Relaxed surfaces of AlAsO4 (Cmmm)

Miller indices refer to the conventional cell with roughly a = 6.2 Å, b = 6.1 Å, c = 2.8 Å. A slab's termination, or an adsorbate's site, needn't be the most stable one. Unless it was free, the lattice is the bulk crystal's, which may come from another functional.

A (100) slab (5 Al, 5 As and 20 O atoms), relaxed in r2SCAN:
30
Lattice="2.8272 0 0 0 5.9934 0 0 0 29.0062" pbc="T T F"
O 0 0 6.904
As 1.414 0 8.027
O 1.414 1.839 8.064
O 1.414 4.154 8.064
Al 0 2.997 8.31
O 0 0 9.329
O 0 2.997 10.156
Al 0 0 11.264
O 1.414 1.209 11.328
O 1.414 4.785 11.328
As 1.414 2.997 11.369
O 0 2.997 12.552
O 0 0 13.292
As 1.414 0 14.503
O 1.414 1.801 14.503
Al 0 2.997 14.503
O 1.414 4.193 14.503
O 0 0 15.714
O 0 2.997 16.454
As 1.414 2.997 17.637
Al 0 0 17.743
O 1.414 1.209 17.678
O 1.414 4.785 17.678
O 0 2.997 18.85
O 0 0 19.677
Al 0 2.997 20.697
O 1.414 1.839 20.942
O 1.414 4.154 20.942
As 1.414 0 20.979
O 0 0 22.102
